Relaxed structures from a DFT study of these cases:
- tetrakis(dimethylamido)hafnium adsorbed on a full inhibitor layer of acetylacetone (enol) (bound by Hacac → C5H7O2* + ½ H2; 3.4 per nm²) on bare TiN(100)
- the reaction [C5H7O2]* + Hf(NMe2)4 → NMe2* + [C5H7O2]Hf(NMe2)3* (Hf(NMe2)4 = tetrakis(dimethylamido)hafnium) at a full inhibitor layer of acetylacetone (enol) (bound by Hacac → C5H7O2* + ½ H2; 3.4 per nm²) on bare TiN(100)
- tetrakis(dimethylamido)hafnium adsorbed on a full inhibitor layer of acetylacetone (enol) (bound by Hacac → C5H7O2* + ½ H2; 3.4 per nm²), less one molecule per cell, on bare TiN(100)
- the reaction [C5H7O2]* + Hf(NMe2)4 → NMe2* + [C5H7O2]Hf(NMe2)3* (Hf(NMe2)4 = tetrakis(dimethylamido)hafnium) at a full inhibitor layer of acetylacetone (enol) (bound by Hacac → C5H7O2* + ½ H2; 3.4 per nm²), less one molecule per cell, on bare TiN(100)

They can include metastable forms and reference structures, such as a clean host or a free molecule. Learned potentials proposed many of the starting structures, and made any amorphous part.

A slab (C38H66HfN84O12Ti80), relaxed in r2SCAN+rVV10 with the first 80 atoms held:
281
Lattice="13.3585 0 0 0 13.3585 0 0 0 30" pbc="T T F"
N 0 0 6
N 6.679 0 6
Ti 4.676 0.668 6
Ti 11.355 0.668 6
N 2.672 1.336 6
N 9.351 1.336 6
Ti 0.668 2.004 6
Ti 7.347 2.004 6
N 5.343 2.672 6
N 12.023 2.672 6
Ti 3.34 3.34 6
Ti 10.019 3.34 6
N 1.336 4.008 6
N 8.015 4.008 6
Ti 6.011 4.676 6
Ti 12.691 4.676 6
N 4.008 5.343 6
N 10.687 5.343 6
Ti 2.004 6.011 6
Ti 8.683 6.011 6
N 0 6.679 6
N 6.679 6.679 6
Ti 4.676 7.347 6
Ti 11.355 7.347 6
N 2.672 8.015 6
N 9.351 8.015 6
Ti 0.668 8.683 6
Ti 7.347 8.683 6
N 5.343 9.351 6
N 12.023 9.351 6
Ti 3.34 10.019 6
Ti 10.019 10.019 6
N 1.336 10.687 6
N 8.015 10.687 6
Ti 6.011 11.355 6
Ti 12.691 11.355 6
N 4.008 12.023 6
N 10.687 12.023 6
Ti 2.004 12.691 6
Ti 8.683 12.691 6
Ti 0 0 8.112
Ti 6.679 0 8.112
N 4.676 0.668 8.112
N 11.355 0.668 8.112
Ti 2.672 1.336 8.112
Ti 9.351 1.336 8.112
N 0.668 2.004 8.112
N 7.347 2.004 8.112
Ti 5.343 2.672 8.112
Ti 12.023 2.672 8.112
N 3.34 3.34 8.112
N 10.019 3.34 8.112
Ti 1.336 4.008 8.112
Ti 8.015 4.008 8.112
N 6.011 4.676 8.112
N 12.691 4.676 8.112
Ti 4.008 5.343 8.112
Ti 10.687 5.343 8.112
N 2.004 6.011 8.112
N 8.683 6.011 8.112
Ti 0 6.679 8.112
Ti 6.679 6.679 8.112
N 4.676 7.347 8.112
N 11.355 7.347 8.112
Ti 2.672 8.015 8.112
Ti 9.351 8.015 8.112
N 0.668 8.683 8.112
N 7.347 8.683 8.112
Ti 5.343 9.351 8.112
Ti 12.023 9.351 8.112
N 3.34 10.019 8.112
N 10.019 10.019 8.112
Ti 1.336 10.687 8.112
Ti 8.015 10.687 8.112
N 6.011 11.355 8.112
N 12.691 11.355 8.112
Ti 4.008 12.023 8.112
Ti 10.687 12.023 8.112
N 2.004 12.691 8.112
N 8.683 12.691 8.112
N 6.678 0.002 10.242
N 13.357 0.002 10.241
Ti 4.64 0.658 10.221
Ti 11.318 0.657 10.221
Ti 0.7 2.005 10.228
Ti 7.38 2.005 10.229
N 5.343 2.672 10.236
N 12.022 2.672 10.237
Ti 3.308 3.336 10.231
Ti 9.988 3.336 10.231
Ti 6.046 4.686 10.216
Ti 12.726 4.687 10.216
N 4.009 5.341 10.241
N 10.688 5.341 10.241
Ti 1.982 6.022 10.225
Ti 8.662 6.022 10.225
Ti 4.672 7.352 10.232
Ti 11.351 7.352 10.231
Ti 0.696 8.667 10.223
Ti 7.375 8.668 10.224
N 5.344 9.351 10.242
N 12.023 9.351 10.241
Ti 3.314 10.036 10.224
Ti 9.992 10.036 10.224
Ti 6.017 11.35 10.233
Ti 12.695 11.349 10.231
Ti 2.027 12.682 10.226
Ti 8.706 12.683 10.229
N 2.672 1.333 10.267
N 9.352 1.333 10.269
N 1.336 4.011 10.26
N 8.015 4.011 10.259
N 6.672 6.686 10.258
N 13.351 6.685 10.258
N 2.679 8.016 10.262
N 9.358 8.016 10.261
N 1.33 10.687 10.261
N 8.01 10.687 10.263
N 4.015 12.017 10.26
N 10.694 12.017 10.26
Ti 5.339 2.674 12.206
Ti 12.018 2.674 12.207
Ti 4.006 5.352 12.219
Ti 10.685 5.353 12.22
Ti 5.344 9.35 12.222
Ti 12.024 9.349 12.22
Ti 0 13.35 12.217
Ti 6.68 13.35 12.218
N 4.7 0.674 12.325
N 11.38 0.674 12.326
N 0.652 1.997 12.343
N 7.333 1.998 12.343
N 5.985 4.672 12.309
N 12.665 4.671 12.309
N 2.019 6.008 12.303
N 8.699 6.009 12.303
N 4.672 7.346 12.327
N 11.352 7.346 12.327
N 0.656 8.686 12.291
N 7.336 8.687 12.293
N 3.353 10.011 12.297
N 10.033 10.011 12.298
N 6.015 11.354 12.327
N 12.694 11.354 12.324
N 1.989 12.694 12.303
N 8.669 12.695 12.308
Ti 2.671 1.331 12.419
Ti 9.353 1.331 12.428
N 3.357 3.351 12.361
N 10.037 3.352 12.362
Ti 1.343 4.003 12.393
Ti 8.023 4.003 12.39
Ti 0.008 6.673 12.398
Ti 6.687 6.673 12.398
Ti 2.677 8.02 12.425
Ti 9.358 8.019 12.424
Ti 1.335 10.681 12.422
Ti 8.015 10.681 12.429
Ti 4.003 12.025 12.409
Ti 10.683 12.025 12.408
O 2.804 1.227 14.402
O 9.495 1.241 14.419
O 1.089 4.171 14.375
O 7.766 4.192 14.371
O 6.588 6.783 14.394
O 13.273 6.761 14.392
O 2.619 8.041 14.375
O 9.301 8.037 14.373
O 1.342 10.641 14.366
O 8.026 10.643 14.379
O 4.048 11.989 14.377
O 10.731 11.99 14.373
H 5.694 2.181 14.802
H 12.369 2.162 14.965
C 0.166 3.945 15.221
C 6.822 3.958 15.191
H 0.712 1.872 15.295
H 7.352 1.882 15.286
C 3.406 1.289 15.522
C 6.493 2.523 15.478
C 6.115 6.333 15.481
C 12.802 6.32 15.484
C 10.071 1.275 15.553
C 13.228 2.51 15.554
H 3.614 3.41 15.572
C 2.306 8.11 15.604
C 8.985 8.095 15.601
C 1.45 10.477 15.62
C 8.133 10.466 15.631
C 4.293 12.302 15.579
C 10.971 12.288 15.58
H 10.138 3.405 15.664
C 6.091 4.971 15.829
C 12.79 4.962 15.849
H 4.883 8.014 15.948
H 11.558 7.998 15.929
H 5.488 10.568 15.949
H 12.18 10.563 15.941
H 3.247 6.221 15.97
H 9.94 6.216 15.964
H 0.392 12.296 16.02
H 7.105 12.301 16.037
C 4.096 0.226 16.119
C 10.765 0.204 16.134
C 3.323 2.602 16.249
C 1.826 9.271 16.231
C 8.504 9.253 16.233
C 9.936 2.56 16.327
H 8.242 6.245 16.379
H 1.559 6.279 16.428
C 9.161 6.836 16.405
C 2.486 6.858 16.42
C 5.608 7.364 16.444
C 12.288 7.36 16.433
H 6.101 2.385 16.485
H 2.295 2.808 16.549
C 4.748 11.181 16.468
C 11.424 11.157 16.457
C 1.177 11.686 16.469
C 7.86 11.663 16.5
H 2.074 12.309 16.503
H 12.942 2.38 16.599
H 10.571 10.493 16.628
H 8.768 12.264 16.589
H 8.906 2.678 16.671
H 5.496 4.689 16.69
H 12.198 4.687 16.714
H 6.452 8.001 16.724
H 13.127 8.007 16.703
H 3.89 10.532 16.668
H 4.446 0.394 17.131
H 3.961 2.603 17.133
H 11.109 0.349 17.151
H 10.596 2.593 17.193
H 5.17 6.925 17.337
H 11.853 6.932 17.333
H 1.753 9.238 17.312
H 8.429 9.214 17.314
H 9.394 7.049 17.449
H 5.152 11.536 17.414
H 11.806 11.498 17.417
H 2.747 7.085 17.454
H 0.908 11.423 17.493
H 7.544 11.379 17.504
H 7.125 0.988 17.825
H 1.61 0.88 17.988
H 7.35 3.516 18.123
H 3.742 4.324 18.432
H 3.165 12.383 18.712
C 6.837 0.965 18.886
H 6.169 0.107 19.019
C 1.713 1.28 19.008
H 1.578 2.364 18.957
C 7.066 3.339 19.17
H 2.405 5.166 19.22
N 6.193 2.19 19.317
C 3.463 4.885 19.332
H 4.053 5.815 19.328
H 7.753 0.765 19.465
H 6.573 4.246 19.532
H 0.884 0.867 19.604
N 2.997 0.952 19.587
H 7.999 3.211 19.742
C 3.178 12.876 19.694
H 4.133 12.638 20.176
Hf 4.418 2.216 20.335
H 2.384 12.415 20.303
N 3.698 4.107 20.531
C 3.37 4.85 21.727
H 2.314 5.16 21.734
H 3.975 5.765 21.815
H 6.938 1.767 22.113
N 4.86 1.506 22.184
H 2.841 1.059 22.56
H 3.551 4.242 22.615
C 6.17 1.376 22.784
H 6.414 0.325 23.003
C 3.819 0.977 23.042
H 3.986 13.273 23.278
H 6.237 1.927 23.734
H 3.767 1.518 23.999

A slab (C38H66HfN84O12Ti80), relaxed in r2SCAN+rVV10 with the first 80 atoms held:
281
Lattice="13.3585 0 0 0 13.3585 0 0 0 30" pbc="T T F"
N 0 0 6
N 6.679 0 6
Ti 4.676 0.668 6
Ti 11.355 0.668 6
N 2.672 1.336 6
N 9.351 1.336 6
Ti 0.668 2.004 6
Ti 7.347 2.004 6
N 5.343 2.672 6
N 12.023 2.672 6
Ti 3.34 3.34 6
Ti 10.019 3.34 6
N 1.336 4.008 6
N 8.015 4.008 6
Ti 6.011 4.676 6
Ti 12.691 4.676 6
N 4.008 5.343 6
N 10.687 5.343 6
Ti 2.004 6.011 6
Ti 8.683 6.011 6
N 0 6.679 6
N 6.679 6.679 6
Ti 4.676 7.347 6
Ti 11.355 7.347 6
N 2.672 8.015 6
N 9.351 8.015 6
Ti 0.668 8.683 6
Ti 7.347 8.683 6
N 5.343 9.351 6
N 12.023 9.351 6
Ti 3.34 10.019 6
Ti 10.019 10.019 6
N 1.336 10.687 6
N 8.015 10.687 6
Ti 6.011 11.355 6
Ti 12.691 11.355 6
N 4.008 12.023 6
N 10.687 12.023 6
Ti 2.004 12.691 6
Ti 8.683 12.691 6
Ti 0 0 8.112
Ti 6.679 0 8.112
N 4.676 0.668 8.112
N 11.355 0.668 8.112
Ti 2.672 1.336 8.112
Ti 9.351 1.336 8.112
N 0.668 2.004 8.112
N 7.347 2.004 8.112
Ti 5.343 2.672 8.112
Ti 12.023 2.672 8.112
N 3.34 3.34 8.112
N 10.019 3.34 8.112
Ti 1.336 4.008 8.112
Ti 8.015 4.008 8.112
N 6.011 4.676 8.112
N 12.691 4.676 8.112
Ti 4.008 5.343 8.112
Ti 10.687 5.343 8.112
N 2.004 6.011 8.112
N 8.683 6.011 8.112
Ti 0 6.679 8.112
Ti 6.679 6.679 8.112
N 4.676 7.347 8.112
N 11.355 7.347 8.112
Ti 2.672 8.015 8.112
Ti 9.351 8.015 8.112
N 0.668 8.683 8.112
N 7.347 8.683 8.112
Ti 5.343 9.351 8.112
Ti 12.023 9.351 8.112
N 3.34 10.019 8.112
N 10.019 10.019 8.112
Ti 1.336 10.687 8.112
Ti 8.015 10.687 8.112
N 6.011 11.355 8.112
N 12.691 11.355 8.112
Ti 4.008 12.023 8.112
Ti 10.687 12.023 8.112
N 2.004 12.691 8.112
N 8.683 12.691 8.112
N 6.678 0.002 10.241
N 13.357 0.002 10.24
Ti 4.639 0.657 10.221
Ti 11.317 0.656 10.22
Ti 0.701 2.005 10.228
Ti 7.381 2.005 10.229
N 5.343 2.672 10.236
N 12.022 2.672 10.237
Ti 3.307 3.335 10.23
Ti 9.986 3.335 10.231
Ti 6.047 4.687 10.216
Ti 12.727 4.687 10.216
N 4.009 5.34 10.24
N 10.688 5.34 10.241
Ti 1.982 6.023 10.225
Ti 8.661 6.023 10.225
Ti 4.671 7.352 10.232
Ti 11.351 7.352 10.231
Ti 0.697 8.668 10.223
Ti 7.376 8.669 10.224
N 5.344 9.351 10.241
N 12.023 9.351 10.241
Ti 3.313 10.035 10.224
Ti 9.991 10.036 10.224
Ti 6.017 11.35 10.233
Ti 12.695 11.349 10.231
Ti 2.027 12.681 10.227
Ti 8.706 12.682 10.229
N 2.672 1.332 10.266
N 9.352 1.332 10.269
N 1.336 4.011 10.26
N 8.015 4.012 10.26
N 6.672 6.686 10.258
N 13.351 6.686 10.258
N 2.679 8.015 10.261
N 9.358 8.016 10.261
N 1.33 10.687 10.261
N 8.009 10.687 10.262
N 4.015 12.017 10.26
N 10.694 12.017 10.26
Ti 5.34 2.674 12.206
Ti 12.018 2.673 12.205
Ti 4.006 5.351 12.219
Ti 10.687 5.351 12.22
Ti 5.345 9.35 12.221
Ti 12.024 9.349 12.22
Ti -0.001 13.35 12.216
Ti 6.679 13.35 12.217
N 4.701 0.674 12.325
N 11.38 0.674 12.325
N 0.651 1.997 12.344
N 7.333 1.998 12.343
N 5.985 4.672 12.309
N 12.665 4.671 12.31
N 2.019 6.008 12.304
N 8.699 6.009 12.303
N 4.672 7.345 12.328
N 11.352 7.345 12.328
N 0.655 8.686 12.293
N 7.336 8.687 12.293
N 3.353 10.011 12.298
N 10.033 10.011 12.298
N 6.015 11.354 12.327
N 12.693 11.354 12.325
N 1.989 12.694 12.304
N 8.669 12.694 12.309
Ti 2.671 1.331 12.419
Ti 9.352 1.331 12.427
N 3.357 3.351 12.361
N 10.037 3.351 12.362
Ti 1.343 4.003 12.392
Ti 8.024 4.004 12.39
Ti 0.008 6.673 12.398
Ti 6.687 6.673 12.398
Ti 2.678 8.019 12.426
Ti 9.358 8.019 12.424
Ti 1.335 10.681 12.424
Ti 8.015 10.681 12.429
Ti 4.003 12.025 12.409
Ti 10.683 12.025 12.408
O 2.806 1.227 14.403
O 9.496 1.239 14.419
O 1.089 4.169 14.377
O 7.767 4.196 14.374
O 6.589 6.783 14.393
O 13.274 6.76 14.392
O 2.618 8.042 14.377
O 9.301 8.039 14.374
O 1.342 10.643 14.368
O 8.026 10.645 14.379
O 4.05 11.989 14.378
O 10.731 11.992 14.373
H 5.696 2.189 14.806
H 12.375 2.158 14.98
C 0.169 3.944 15.224
C 6.826 3.963 15.196
H 0.72 1.872 15.301
H 7.353 1.886 15.29
C 3.409 1.289 15.521
C 6.495 2.528 15.482
C 6.118 6.337 15.483
C 12.802 6.318 15.483
C 10.074 1.276 15.552
C 13.236 2.509 15.564
H 3.604 3.413 15.569
C 2.305 8.111 15.605
C 8.984 8.098 15.601
C 1.449 10.478 15.622
C 8.132 10.467 15.631
C 4.295 12.302 15.58
C 10.971 12.289 15.58
H 10.121 3.407 15.653
C 6.095 4.976 15.835
C 12.787 4.96 15.847
H 4.879 8.013 15.941
H 11.552 7.989 15.928
H 12.185 10.567 15.94
H 3.244 6.222 15.969
H 9.93 6.212 15.959
H 5.492 10.572 15.953
H 0.396 12.3 16.022
H 7.108 12.304 16.035
C 4.098 0.227 16.12
C 10.766 0.205 16.134
C 3.327 2.602 16.248
C 1.825 9.272 16.232
C 8.505 9.256 16.234
C 9.94 2.562 16.322
H 1.559 6.284 16.44
H 8.238 6.256 16.399
C 9.161 6.84 16.408
C 2.487 6.861 16.423
C 5.608 7.371 16.44
C 12.287 7.357 16.433
H 6.104 2.389 16.49
C 4.748 11.181 16.469
C 11.424 11.157 16.455
C 1.178 11.686 16.473
C 7.859 11.665 16.5
H 2.076 12.307 16.511
H 12.957 2.38 16.611
H 2.301 2.801 16.562
H 10.573 10.489 16.62
H 8.768 12.264 16.593
H 8.915 2.671 16.684
H 5.5 4.695 16.696
H 12.197 4.686 16.713
H 6.449 8.015 16.714
H 13.122 8.011 16.698
H 3.891 10.529 16.665
H 4.45 0.395 17.131
H 3.975 2.607 17.125
H 11.112 0.351 17.151
H 10.613 2.607 17.177
H 5.174 6.936 17.338
H 11.856 6.928 17.335
H 1.751 9.238 17.313
H 8.43 9.217 17.315
H 9.411 7.056 17.447
H 5.147 11.536 17.418
H 11.801 11.495 17.419
H 2.757 7.091 17.454
H 0.903 11.422 17.494
H 7.539 11.38 17.502
H 7.146 0.994 17.816
H 1.618 0.901 18
H 7.385 3.52 18.107
H 3.629 4.303 18.428
H 3.175 12.411 18.727
C 6.849 0.974 18.875
H 6.174 0.122 19.003
C 1.724 1.308 19.017
H 1.588 2.392 18.96
C 7.097 3.345 19.154
H 4.064 5.807 19.247
N 6.213 2.205 19.299
C 3.449 4.897 19.331
H 2.394 5.212 19.302
H 7.759 0.767 19.46
H 6.612 4.257 19.515
H 0.897 0.899 19.619
N 3.01 0.984 19.594
H 8.028 3.209 19.726
C 3.192 12.908 19.707
H 4.149 12.672 20.186
Hf 4.444 2.243 20.328
H 2.401 12.449 20.322
N 3.763 4.147 20.529
C 3.55 4.934 21.724
H 4.174 5.84 21.727
H 2.504 5.264 21.811
H 6.988 1.816 22.079
N 4.912 1.549 22.176
H 2.899 1.094 22.58
H 3.797 4.351 22.613
C 6.229 1.434 22.764
H 6.479 0.388 23
C 3.883 1.027 23.053
H 4.06 13.328 23.303
H 6.303 2.002 23.704
H 3.837 1.582 24.001

A slab (C38H66HfN84O12Ti80), relaxed in r2SCAN+rVV10 with the first 80 atoms held:
281
Lattice="13.3585 0 0 0 13.3585 0 0 0 30" pbc="T T F"
N 0 0 6
N 6.679 0 6
Ti 4.676 0.668 6
Ti 11.355 0.668 6
N 2.672 1.336 6
N 9.351 1.336 6
Ti 0.668 2.004 6
Ti 7.347 2.004 6
N 5.343 2.672 6
N 12.023 2.672 6
Ti 3.34 3.34 6
Ti 10.019 3.34 6
N 1.336 4.008 6
N 8.015 4.008 6
Ti 6.011 4.676 6
Ti 12.691 4.676 6
N 4.008 5.343 6
N 10.687 5.343 6
Ti 2.004 6.011 6
Ti 8.683 6.011 6
N 0 6.679 6
N 6.679 6.679 6
Ti 4.676 7.347 6
Ti 11.355 7.347 6
N 2.672 8.015 6
N 9.351 8.015 6
Ti 0.668 8.683 6
Ti 7.347 8.683 6
N 5.343 9.351 6
N 12.023 9.351 6
Ti 3.34 10.019 6
Ti 10.019 10.019 6
N 1.336 10.687 6
N 8.015 10.687 6
Ti 6.011 11.355 6
Ti 12.691 11.355 6
N 4.008 12.023 6
N 10.687 12.023 6
Ti 2.004 12.691 6
Ti 8.683 12.691 6
Ti 0 0 8.112
Ti 6.679 0 8.112
N 4.676 0.668 8.112
N 11.355 0.668 8.112
Ti 2.672 1.336 8.112
Ti 9.351 1.336 8.112
N 0.668 2.004 8.112
N 7.347 2.004 8.112
Ti 5.343 2.672 8.112
Ti 12.023 2.672 8.112
N 3.34 3.34 8.112
N 10.019 3.34 8.112
Ti 1.336 4.008 8.112
Ti 8.015 4.008 8.112
N 6.011 4.676 8.112
N 12.691 4.676 8.112
Ti 4.008 5.343 8.112
Ti 10.687 5.343 8.112
N 2.004 6.011 8.112
N 8.683 6.011 8.112
Ti 0 6.679 8.112
Ti 6.679 6.679 8.112
N 4.676 7.347 8.112
N 11.355 7.347 8.112
Ti 2.672 8.015 8.112
Ti 9.351 8.015 8.112
N 0.668 8.683 8.112
N 7.347 8.683 8.112
Ti 5.343 9.351 8.112
Ti 12.023 9.351 8.112
N 3.34 10.019 8.112
N 10.019 10.019 8.112
Ti 1.336 10.687 8.112
Ti 8.015 10.687 8.112
N 6.011 11.355 8.112
N 12.691 11.355 8.112
Ti 4.008 12.023 8.112
Ti 10.687 12.023 8.112
N 2.004 12.691 8.112
N 8.683 12.691 8.112
N -0.001 0.002 10.241
N 6.678 0.002 10.242
Ti 4.64 0.657 10.221
Ti 11.319 0.658 10.221
Ti 0.701 2.004 10.228
Ti 7.38 2.004 10.229
N 5.343 2.672 10.237
N 12.022 2.671 10.236
Ti 3.309 3.336 10.231
Ti 9.988 3.335 10.232
Ti 6.046 4.686 10.216
Ti 12.725 4.686 10.215
N 4.009 5.341 10.241
N 10.688 5.34 10.241
Ti 1.982 6.022 10.224
Ti 8.661 6.022 10.225
Ti 4.672 7.353 10.232
Ti 11.351 7.352 10.231
Ti 0.696 8.668 10.222
Ti 7.375 8.668 10.224
N 5.344 9.351 10.242
N 12.023 9.351 10.241
Ti 3.315 10.036 10.224
Ti 9.993 10.036 10.224
Ti 6.017 11.349 10.233
Ti 12.696 11.35 10.231
Ti 2.027 12.683 10.228
Ti 8.706 12.683 10.228
N 2.673 1.333 10.268
N 9.352 1.333 10.269
N 1.336 4.011 10.258
N 8.015 4.011 10.26
N 6.672 6.685 10.259
N 13.351 6.685 10.257
N 2.679 8.016 10.262
N 9.358 8.015 10.262
N 1.331 10.687 10.261
N 8.01 10.687 10.263
N 4.015 12.018 10.261
N 10.694 12.018 10.26
Ti 5.338 2.674 12.207
Ti 12.019 2.673 12.206
Ti 4.006 5.352 12.22
Ti 10.685 5.351 12.22
Ti 12.024 9.349 12.22
Ti 5.345 9.35 12.221
Ti 0.001 13.35 12.216
Ti 6.68 13.35 12.218
N 4.7 0.675 12.326
N 11.38 0.674 12.325
N 0.654 1.998 12.339
N 7.332 1.997 12.343
N 5.985 4.671 12.308
N 12.665 4.671 12.305
N 2.02 6.009 12.303
N 8.698 6.007 12.305
N 4.672 7.346 12.328
N 11.352 7.345 12.326
N 0.656 8.685 12.29
N 7.336 8.686 12.294
N 3.354 10.011 12.298
N 10.033 10.011 12.298
N 6.015 11.354 12.326
N 12.694 11.354 12.323
N 1.991 12.695 12.307
N 8.67 12.694 12.307
Ti 2.674 1.332 12.428
Ti 9.354 1.331 12.428
N 3.357 3.352 12.361
N 10.036 3.351 12.363
Ti 1.345 4.002 12.387
Ti 8.022 4.002 12.392
Ti 0.008 6.672 12.395
Ti 6.687 6.673 12.398
Ti 2.678 8.018 12.426
Ti 9.358 8.019 12.425
Ti 1.336 10.681 12.422
Ti 8.016 10.681 12.426
Ti 4.005 12.026 12.411
Ti 10.684 12.025 12.41
O 9.487 1.244 14.418
O 2.803 1.254 14.418
O 1.077 4.181 14.368
O 7.754 4.173 14.376
O 6.588 6.767 14.393
O 13.263 6.768 14.388
O 2.613 8.04 14.377
O 9.299 8.04 14.376
O 1.34 10.632 14.364
O 8.022 10.645 14.376
O 4.047 12.005 14.378
O 10.728 11.997 14.371
H 12.298 2.185 14.808
H 5.642 2.176 14.893
H 0.624 1.854 15.197
C 0.119 3.94 15.169
C 6.813 3.943 15.2
H 7.335 1.863 15.254
C 13.142 2.502 15.439
C 6.493 2.507 15.505
C 6.103 6.319 15.477
C 12.774 6.312 15.467
C 3.351 1.281 15.567
C 10.049 1.271 15.56
C 2.284 8.099 15.602
C 8.972 8.095 15.601
C 1.423 10.465 15.618
C 8.109 10.462 15.628
C 4.259 12.296 15.591
C 10.949 12.286 15.584
H 3.449 3.408 15.698
H 10.066 3.403 15.672
C 12.737 4.948 15.803
C 6.076 4.958 15.828
H 4.864 7.999 15.923
H 11.551 7.998 15.941
H 3.247 6.227 15.979
H 9.924 6.214 15.962
H 5.461 10.567 15.963
H 12.149 10.557 15.951
H 0.4 12.31 15.971
H 7.073 12.294 16.028
C 10.736 0.199 16.144
C 4.034 0.207 16.153
C 8.476 9.248 16.23
C 1.792 9.255 16.229
C 3.202 2.562 16.344
C 9.905 2.552 16.339
H 1.542 6.243 16.364
H 8.229 6.25 16.393
C 2.455 6.841 16.408
C 9.15 6.838 16.408
C 12.274 7.342 16.431
C 5.586 7.355 16.429
H 12.807 2.346 16.464
H 6.18 2.364 16.54
C 4.7 11.163 16.471
C 11.389 11.154 16.462
C 1.132 11.67 16.466
C 7.823 11.655 16.497
H 2.16 2.7 16.643
H 12.123 4.661 16.649
H 3.844 10.501 16.635
H 10.533 10.491 16.623
H 2.046 12.261 16.57
H 8.731 12.255 16.6
H 8.885 2.648 16.722
H 5.472 4.679 16.683
H 6.426 7.997 16.709
H 13.125 7.973 16.7
H 4.354 0.342 17.18
H 11.063 0.333 17.17
H 3.824 2.576 17.239
H 10.593 2.597 17.182
H 5.143 6.924 17.324
H 11.842 6.91 17.331
H 1.704 9.217 17.309
H 8.385 9.203 17.31
H 9.393 7.054 17.449
H 5.072 11.502 17.436
H 11.759 11.488 17.431
H 2.669 7.055 17.456
H 0.781 11.414 17.465
H 7.493 11.365 17.495
H 1.166 0.695 17.869
H 12.651 9.387 18.38
H 12.971 1.304 18.456
H 9.084 0.706 18.588
C 0.613 0.994 18.771
H 1.125 1.875 19.189
H 10.224 9.719 19.23
H 9.218 12.404 19.163
H 0.575 10.153 19.331
H 2.432 12.447 19.323
C 12.945 9.692 19.395
C 9.293 0.089 19.474
H 10.66 2.422 19.51
N 0.527 13.271 19.728
N 10.605 0.362 20.015
H 13.039 8.773 19.995
N 11.999 10.61 19.977
H 8.498 0.288 20.208
C 10.699 10.005 20.182
C 1.836 12.836 20.164
C 10.774 1.756 20.378
H 2.411 0.298 20.621
Hf 12.172 12.545 20.556
H 10.019 10.702 20.689
H 11.778 1.935 20.787
H 10.763 9.104 20.809
H 1.755 12.039 20.91
H 10.048 2.079 21.139
H 0.071 10.671 22.55
N 12.377 12.489 22.592
H 11.332 0.903 23.025
C 13.103 11.432 23.264
C 11.888 0.112 23.534
H 0.638 11.813 23.783
H 12.481 10.928 24.02
H 12.708 0.588 24.095
H 11.211 13.02 24.276
